Relaxed structures: amorphous Si56Al23B21 oxide

A learned potential made each cell by melting and quenching, and DFT then relaxed it at 0 K.

A cell of the glass, with its volume free (Al9B7O64Si20), relaxed in r2SCAN+rVV10:
100
Lattice="10.9702 0 0 0 10.9702 0 0 0 10.9702" pbc="T T T"
Si 10.004 0.388 0.133
O 2.732 0.399 0.225
Si 10.944 8.507 0.292
B 3.577 3.758 0.372
Al 7.256 1.511 0.528
O 0.281 5.055 0.745
O 5.496 9.663 0.69
O 10.174 9.85 0.715
O 3.936 4.966 0.911
O 2.896 7.292 0.98
O 10.315 1.619 1.145
O 2.983 2.881 1.281
O 7.413 2.985 1.396
Si 2.8 1.326 1.544
O 0.275 7.771 1.676
Si 3.307 6.05 1.935
O 6.766 0.501 2.156
Al 5.297 10.346 2.217
Si 0.465 5.016 2.332
O 4.085 0.865 2.536
O 1.502 1.13 2.454
Si 0.087 1.911 2.533
O 1.959 5.493 2.697
O 0.171 3.505 2.802
Si 6.989 3.471 2.842
O 4.357 6.58 3.018
O 5.412 3.141 3.174
O 10.347 6.075 3.192
Si 10.77 7.758 3.208
O 7.53 4.883 3.279
O 9.573 8.835 3.386
O 5.036 9.155 3.39
O 10.142 1.214 3.681
Si 7.175 0.729 3.754
Si 4.597 1.934 3.899
O 7.743 2.293 3.936
Si 4.601 7.782 4.11
Al 8.832 5.58 4.22
O 0.995 7.917 4.22
O 8.04 10.473 4.251
B 9.128 9.621 4.432
O 5.707 0.858 4.472
B 10.586 1.598 4.926
O 3.482 2.455 4.893
O 8.329 7.078 4.922
O 3.226 8.001 4.924
B 1.994 8.577 4.936
O 0.891 1.933 5.048
O 9.477 4.308 5.138
O 5.701 7.236 5.141
Al 8.45 3.027 5.517
O 9.753 9.627 5.615
O 1.713 9.704 5.596
O 9.587 1.687 5.93
Si 7.097 7.289 5.947
Al 2.098 2.643 6.09
O 7.112 3.429 6.487
O 7.15 8.729 6.712
O 4.105 10.685 6.791
O 7.213 6.101 7.023
Al 2.215 10.527 7.021
Si 10.302 9.637 7.131
B 3.935 0.945 7.192
O 2.597 1.359 7.172
O 0.192 0.069 7.324
O 0.579 2.965 7.289
O 2.683 3.995 7.472
O 0.224 8.378 7.487
Al 10.398 1.664 7.555
Si 6.917 4.614 7.583
O 0.349 5.573 7.814
O 6.918 0.218 7.902
O 4.797 1.865 7.884
Si 7.436 9.629 8.018
Si 1.142 4.239 8.139
O 5.422 4.621 8.115
O 9.046 9.755 8.167
Al 4.152 3.585 8.442
Al 0.44 7.109 8.63
O 9.302 2.371 8.654
O 2.301 10.199 8.73
O 7.972 4.369 8.795
Si 5.845 0.955 8.869
B 8.976 3.567 9.21
O 6.714 8.971 9.33
O 2.026 6.927 9.367
O 4.864 10.788 9.445
O 1.034 3.973 9.748
O 4.16 8.322 9.883
O 0.308 0.432 10.047
O 6.291 1.86 10.095
O 3.749 3.387 10.081
O 10.466 7.611 10.06
Si 5.343 9.393 10.102
Si 1.749 10.643 10.115
O 9.671 4.057 10.314
Si 2.764 7.8 10.44
B 10.955 4.334 10.58
O 8.482 0.567 10.734
O 1.563 9.089 10.826

A cell of the glass, with its volume free (Al8B8O64Si20), relaxed in r2SCAN+rVV10:
100
Lattice="11.2992 0 0 0 11.2992 0 0 0 11.2992" pbc="T T T"
Si 7.019 3.765 0.139
O 2.027 6.966 0.185
B 1.117 8.004 0.209
O 8.911 9.102 0.185
O 9.991 2.877 0.345
O 5.399 3.941 0.436
Al 10.061 1.18 0.468
O 11.151 7.668 0.548
B 3.036 6.253 0.571
Si 7.932 10.276 0.683
O 5.382 0.788 0.798
O 4.368 6.432 0.768
O 2.836 4.822 1.017
O 0.155 4.898 1.098
Si 9.801 8.214 1.184
O 2.448 0.366 1.439
Si 4.546 4.888 1.373
O 8.893 0.108 1.468
O 7.776 4.241 1.472
O 8.839 7.075 1.765
O 6.856 9.744 1.772
Al 4.129 0.476 1.872
O 11.165 0.752 1.938
Si 1.414 4.398 1.924
O 1.498 2.815 1.993
Si 1.418 1.225 2.308
O 10.183 9.188 2.475
B 8.469 3.889 2.612
O 4.763 10.237 2.836
Al 10.054 10.956 2.805
O 4.741 4.744 2.928
B 6.21 10.215 2.882
Si 8.317 6.437 3.139
O 4.076 1.559 3.214
O 8.47 2.68 3.164
O 1.612 5.259 3.241
O 9.011 4.991 3.307
O 6.718 6.359 3.267
O 1.59 0.98 3.892
O 0.224 7.408 4.03
O 6.839 10.614 3.972
Si 5.753 5.315 4.1
B 4.046 9.868 4.075
O 8.796 7.497 4.341
O 3.951 8.536 4.277
Al 10.347 8.638 4.266
Si 3.148 1.148 4.464
Si 1.014 6.095 4.524
O 10.199 10.507 4.5
Al 7.822 2.902 4.826
O 6.586 4.172 4.799
O 3.528 10.847 4.831
B 7.244 0.082 5.12
O 7.044 1.398 5.134
O 4.861 6.191 5.11
O 0.121 5.028 5.335
O 2.314 6.637 5.323
Si 3.757 7.34 5.395
O 3.172 2.222 5.595
O 9.19 3.434 5.755
O 7.903 10.675 6.05
Si 8.795 7.428 6.076
O 9.931 8.63 6.102
Si 10.15 4.586 6.28
Al 9.569 10.418 6.259
O 9.319 5.985 6.468
O 7.446 7.801 6.787
O 3.99 7.973 6.826
Al 3.242 2.676 7.238
O 4.779 3.544 7.447
B 5.551 4.517 7.537
O 10.24 11.087 7.649
O 10.714 4.173 7.732
O 6.323 5.482 7.688
O 2.021 3.725 7.833
O 4.68 10.232 8.022
O 3.28 1.209 8.1
Al 6.873 7.071 8.274
Si 4.313 8.661 8.251
O 0.34 1.799 8.51
Si 0.613 3.391 8.492
Si 4.212 0.23 8.888
Si 11.125 0.312 8.872
O 5.511 7.876 8.951
O 1.073 10.563 8.995
O 2.911 8.612 9.106
O 8.224 6.756 9.319
O 5.495 1.063 9.431
Si 2.206 9.862 9.875
O 0.556 3.915 10.042
B 8.449 5.646 10.021
O 7.392 4.76 10.247
O 3.405 10.91 10.194
O 10.395 0.351 10.325
O 9.677 5.345 10.561
O 7.282 10.964 10.708
Si 6.292 0.954 10.805
O 7.263 2.238 11.007
Si 10.689 4.226 11.11
O 1.493 9.261 11.218

A cell of the glass, with its volume free (Al8B8O66Si21), relaxed in r2SCAN+rVV10:
103
Lattice="11.435 0 0 0 11.435 0 0 0 11.435" pbc="T T T"
O 2.684 0.573 0.251
O 6.829 3.251 0.46
O 1.151 4.122 0.644
O 0.18 11.042 0.65
Si 6.663 4.868 0.668
O 2.261 9.492 0.697
O 6.323 0.685 0.855
O 10.577 5.91 0.892
Si 9.132 6.651 1.072
O 8.071 5.411 1.154
Si 6.656 2.088 1.549
Si 0.426 5.228 1.586
O 9.651 0.924 1.84
O 5.54 4.946 1.858
B 2.596 8.95 1.881
Si 11.005 0.032 2.047
O 1.511 6.306 2.012
O 3.892 8.498 2.011
O 8.928 7.589 2.313
O 5.259 2.609 2.431
O 7.741 1.996 2.715
B 5.033 4.079 2.743
B 8.816 1.163 2.899
O 11.391 4.359 2.899
O 1.671 8.797 2.927
O 10.545 10.134 2.935
O 0.63 0.76 2.984
B 4.27 1.645 2.983
O 3.049 2.135 2.992
O 4.733 0.421 3.298
O 6.103 7.554 3.416
Si 4.643 8.19 3.426
Al 1.673 7.071 3.549
Al 7.839 7.86 3.636
Al 1.647 1.736 3.9
O 4.408 4.335 3.862
O 8.025 9.566 4.003
O 9.013 0.553 4.104
O 3.494 7.153 4.109
Al 0.352 9.404 4.248
O 4.703 9.63 4.185
Si 9.359 10.384 4.22
B 5.091 10.922 4.266
O 0.09 7.56 4.404
Si 0.396 4.44 4.453
O 1.771 5.364 4.505
Al 3.537 5.496 4.782
O 8.75 6.918 4.786
O 0.636 2.873 4.899
O 1.69 10.101 5.123
O 10.719 5.204 5.312
Si 10.247 6.785 5.264
O 10.427 9.962 5.324
O 5.745 11.378 5.378
O 2.318 1.216 5.457
Si 2.307 11.128 6.135
O 3.892 5.537 6.412
Al 1.031 2.06 6.662
O 10.322 7.366 6.745
O 3.695 10.65 6.781
Si 5.253 11.089 6.901
O 1.531 3.634 7.199
O 1.338 0.271 7.335
O 4.444 3.219 7.536
O 5.358 1.045 7.692
O 8.644 1.144 7.698
O 10.895 1.963 7.679
B 5.503 2.403 7.742
O 6.07 9.951 7.694
B 9.961 0.809 7.846
Si 4.28 4.83 7.772
O 0.81 8.882 7.796
O 0.851 6.207 7.944
Si 11.374 7.562 7.934
O 6.72 2.941 8.047
Si 1.543 4.813 8.281
O 5.625 5.489 8.319
O 10.389 11.094 8.313
Al 0.57 10.475 8.417
Si 7.905 2.124 8.778
O 3.045 5.04 8.828
O 7.959 6.48 9.048
Si 6.484 9.341 9.143
O 10.421 7.642 9.249
O 8.092 9.092 9.21
Al 10.687 2.846 9.253
O 9.013 3.117 9.39
Si 6.373 6.381 9.4
O 5.78 7.9 9.411
O 0.614 4.119 9.506
Si 8.865 7.714 9.636
O 7.232 1.194 9.918
O 1.458 10.6 9.859
O 5.955 10.374 10.287
O 4.607 1.285 10.441
O 2.692 2.637 10.519
O 0.029 2.079 10.626
Si 6.011 0.494 10.685
Si 1.194 3.161 10.824
O 6.115 5.655 10.831
B 3.325 1.463 10.875
O 8.814 7.575 11.228
Si 1.631 10.778 11.406

A cell of the glass, with its volume free (Al9B7O64Si20), relaxed in r2SCAN+rVV10:
100
Lattice="11.2321 0 0 0 11.2321 0 0 0 11.2321" pbc="T T T"
O 8.29 5.967 0.026
B 10.187 1.151 0.486
Si 0.653 7.722 0.687
B 7.44 8.811 0.724
O 9.59 0.009 0.866
O 7.396 3.727 0.875
O 6.209 1.35 1.002
Si 5.636 11.041 0.956
O 7.022 10.159 1.172
O 10.569 2.123 1.315
Si 8.169 5.089 1.324
O 10.861 6.591 1.263
O 8.635 8.578 1.301
O 1.369 8.593 1.833
Si 6.696 2.65 1.868
O 9.718 4.584 1.909
Al 8.751 10.22 1.927
B 10.665 5.638 2.174
O 4.74 10.754 2.265
Al 9.896 2.84 2.692
O 5.548 3.343 2.72
O 7.629 5.635 2.772
O 8.097 2.422 2.907
B 0.952 8.918 3.084
O 0.008 5.535 3.369
O 10.884 8.733 3.425
O 8.87 10.293 3.651
Si 5.186 10.93 3.835
O 6.29 0.842 3.874
O 1.895 9.324 3.988
O 10.743 2.434 4.132
O 8.632 7.663 4.09
Si 7.58 6.454 4.198
O 1.645 0.809 4.302
Al 4.787 3.449 4.278
O 6.066 7.048 4.254
Si 9.538 8.98 4.334
B 2.997 1.068 4.446
O 3.511 2.305 4.382
O 5.951 9.636 4.424
Al 7.442 1.906 4.502
O 2.044 6.808 4.477
O 3.833 11.21 4.661
Si 0.743 5.886 4.762
Si 0.423 1.502 5.092
Si 2.44 8.263 5.056
O 6.369 3.154 5.246
O 4.262 4.804 5.233
Si 5.566 8.273 5.165
O 1.212 4.468 5.299
O 3.981 8.3 5.379
O 7.83 5.659 5.599
O 10.702 0.356 5.832
O 8.572 1.782 5.764
O 11.036 6.625 5.813
O 9.89 9.098 5.9
O 1.153 2.198 6.383
O 1.668 8.543 6.489
Si 9.338 0.68 6.63
Si 1.329 3.758 6.734
Al 11.078 8.119 6.654
O 6.211 8.161 6.657
Si 4.117 4.857 6.821
Si 6.409 3.043 6.888
O 6.168 1.48 7.139
Al 8.09 5.514 7.307
O 8.156 10.964 7.263
O 2.722 4.257 7.386
O 4.492 6.326 7.408
O 5.245 3.914 7.528
O 7.778 3.686 7.616
O 0.131 4.098 7.733
Si 5.658 7.306 7.925
Si 6.926 0.433 8.129
O 9.864 1.451 8.083
O 9.565 5.96 8.073
Al 2.069 8.537 8.259
O 0.182 8.527 8.369
O 6.99 6.472 8.501
O 5.795 10.614 8.531
Si 10.549 4.928 8.849
O 2.189 6.889 8.76
Al 8.683 2.679 8.913
O 3.142 9.766 8.875
O 5.118 8.231 9.112
O 10.28 10.579 9.142
B 10.209 0.665 9.246
O 7.559 1.386 9.291
O 8.959 8.296 9.447
Si 4.687 9.789 9.39
Si 10.354 9.012 9.55
O 9.591 3.912 9.652
O 0.377 5.677 9.807
B 1.503 6.469 9.836
Al 7.824 7.144 10.077
O 10.366 1.414 10.342
O 11.126 8.762 10.938
O 4.858 10.476 10.881
O 1.825 6.989 11.085
O 6.749 8.143 11.054
